Relaxed structures: R-3m CuRhO2(10-11) on R3m MoS2(0001)

2 cells of CuRhO2(10-11) on 4 of MoS2(0001), with [1-210] along [1-210]; the film is strained by +3.4% and −4.5% in the plane and +1.5% along its normal. The learned potential PET-MAD placed the film on the substrate, for up to three pairs of terminations. DFT then relaxed up to 6 Å on each side of the interface, with the rest of the substrate held and the rest of the film rigid, and the same atoms of each slab alone.

The interface (18 Cu, 16 Mo, 36 O, 18 Rh and 32 S atoms), relaxed in r2SCAN+rVV10:
120
Lattice="3.1776 0 0 0 11.0074 0 0 0 60.48" pbc="T T F"
S 1.587 0.926 6.91
S 3.175 3.678 6.91
S 1.587 6.43 6.91
S 3.175 9.182 6.91
Mo 3.175 0.008 8.464
Mo 1.586 2.76 8.464
Mo 3.175 5.512 8.464
Mo 1.586 8.264 8.464
S 1.587 0.927 10.018
S 3.176 3.679 10.018
S 1.587 6.431 10.018
S 3.176 9.183 10.018
S 0 0 13.053
S 1.589 2.752 13.053
S 0 5.504 13.053
S 1.589 8.255 13.053
Mo 0 1.835 14.607
Mo 1.589 4.586 14.607
Mo 0 7.338 14.607
Mo 1.589 10.09 14.607
S 0 0 16.162
S 1.589 2.752 16.162
S 0 5.504 16.162
S 1.589 8.255 16.162
S 0 1.835 19.256
S 1.589 4.586 19.256
S 0 7.338 19.256
S 1.589 10.09 19.256
Mo 1.589 0.917 20.81
Mo 0 3.669 20.81
Mo 1.589 6.421 20.81
Mo 0 9.173 20.81
S 0 1.835 22.365
S 1.589 4.586 22.365
S 0 7.338 22.365
S 1.589 10.09 22.365
S 1.592 0.945 25.379
S 0.088 3.655 25.43
S 1.645 6.45 25.402
S 3.143 9.164 25.444
Mo 3.159 0.027 26.928
Mo 0.08 5.503 26.936
Mo 1.675 2.739 26.988
Mo 1.556 8.268 27.009
S 1.578 0.89 28.5
S 0.145 3.688 28.545
S 1.667 6.375 28.477
S 3.085 9.269 28.55
O 1.103 7.897 30.509
O 2.163 2.197 30.62
Rh 0.56 3.395 30.844
Cu 1.353 6.126 30.907
Rh 2.716 9.039 30.918
O 2.256 4.666 31.7
O 1.106 10.177 31.721
Cu 1.111 0.957 32.149
O 0.792 2.736 32.736
Cu 2.727 6.38 32.791
O 2.62 8.277 32.771
Rh 2.378 3.698 33.561
Rh 1.019 9.244 33.576
O 0.825 4.609 34.53
O 2.59 10.131 34.543
Cu 2.54 0.876 34.914
Cu 0.911 6.367 34.928
O 2.496 2.643 35.276
O 0.931 8.14 35.286
Rh 0.918 3.485 36.249
Rh 2.507 8.989 36.249
O 2.508 4.282 37.265
O 0.919 9.786 37.265
Cu 0.921 0.537 37.585
Cu 2.51 6.04 37.585
O 0.918 2.295 37.904
O 2.507 7.799 37.904
Rh 2.507 3.094 38.918
Rh 0.918 8.598 38.918
O 0.919 3.891 39.933
O 2.508 9.394 39.933
Cu 2.51 0.145 40.253
Cu 0.921 5.649 40.253
O 2.507 1.904 40.572
O 0.918 7.407 40.572
Rh 0.918 2.703 41.586
Rh 2.507 8.206 41.586
O 2.508 3.499 42.602
O 0.919 9.003 42.602
Cu 2.51 5.258 42.922
Cu 0.921 10.761 42.922
O 0.918 1.512 43.24
O 2.507 7.016 43.24
Rh 2.507 2.311 44.255
Rh 0.918 7.815 44.255
O 0.919 3.108 45.27
O 2.508 8.612 45.27
Cu 0.921 4.866 45.59
Cu 2.51 10.37 45.59
O 2.507 1.121 45.909
O 0.918 6.625 45.909
Rh 0.918 1.92 46.923
Rh 2.507 7.424 46.923
O 2.508 2.717 47.939
O 0.919 8.22 47.939
Cu 2.512 4.471 48.327
Cu 0.922 9.987 48.265
O 0.921 0.738 48.589
O 2.51 6.25 48.599
Rh 2.51 1.575 49.611
Rh 0.92 7.054 49.607
O 0.922 2.421 50.506
O 2.51 7.868 50.606
Cu 0.921 4.169 50.75
Cu 2.514 9.664 50.926
O 2.512 0.433 51.231
O 0.92 5.888 51.278
Rh 2.509 6.777 52.281
Rh 0.923 0.709 52.561
Cu 0.926 9.367 52.967
O 0.921 7.569 53.213
O 2.513 1.068 53.554

The strained slab of R-3m CuRhO2(10-11) alone (18 Cu, 36 O and 18 Rh atoms), relaxed in r2SCAN+rVV10:
72
Lattice="3.1776 0 0 0 11.0074 0 0 0 38.4" pbc="T T F"
O 2.53 4.18 7.286
O 0.941 8.713 7.637
Cu 0.941 6.908 7.866
Rh 0.941 4.545 8.262
Rh 2.53 9.553 8.526
O 0.941 10.468 9.508
O 2.53 4.922 9.561
Cu 2.53 6.701 9.868
Cu 0.941 1.19 10.004
O 2.529 8.488 10.214
O 0.941 2.944 10.258
Rh 2.529 3.779 11.182
Rh 0.94 9.315 11.186
O 0.94 4.632 12.182
O 2.529 10.131 12.182
Cu 2.529 0.89 12.495
Cu 0.94 6.387 12.531
O 2.529 2.644 12.875
O 0.94 8.15 12.867
Rh 0.94 3.47 13.86
Rh 2.529 8.974 13.86
O 2.53 4.267 14.875
O 0.941 9.771 14.875
Cu 0.943 0.522 15.195
Cu 2.531 6.025 15.195
O 0.94 2.28 15.514
O 2.529 7.784 15.514
Rh 2.529 3.079 16.528
Rh 0.94 8.583 16.528
O 0.941 3.876 17.543
O 2.53 9.379 17.543
Cu 2.531 0.13 17.863
Cu 0.943 5.634 17.863
O 2.529 1.889 18.182
O 0.94 7.392 18.182
Rh 0.94 2.687 19.196
Rh 2.529 8.191 19.196
O 2.53 3.484 20.212
O 0.941 8.988 20.212
Cu 2.531 5.243 20.532
Cu 0.943 10.746 20.532
O 0.94 1.498 20.851
O 2.529 7.001 20.851
Rh 2.529 2.296 21.865
Rh 0.94 7.8 21.865
O 0.941 3.093 22.88
O 2.53 8.597 22.88
Cu 0.943 4.851 23.2
Cu 2.531 10.355 23.2
O 2.529 1.106 23.519
O 0.94 6.61 23.519
Rh 0.94 1.905 24.533
Rh 2.529 7.409 24.533
O 2.53 2.702 25.549
O 0.941 8.205 25.549
Cu 2.534 4.456 25.937
Cu 0.944 9.972 25.875
O 0.943 0.723 26.199
O 2.531 6.235 26.209
Rh 2.532 1.56 27.221
Rh 0.942 7.039 27.217
O 0.944 2.406 28.116
O 2.532 7.853 28.216
Cu 0.943 4.154 28.36
Cu 2.536 9.648 28.536
O 2.534 0.418 28.841
O 0.942 5.873 28.888
Rh 2.531 6.762 29.891
Rh 0.945 0.694 30.171
Cu 0.947 9.352 30.576
O 0.942 7.554 30.823
O 2.535 1.053 31.164
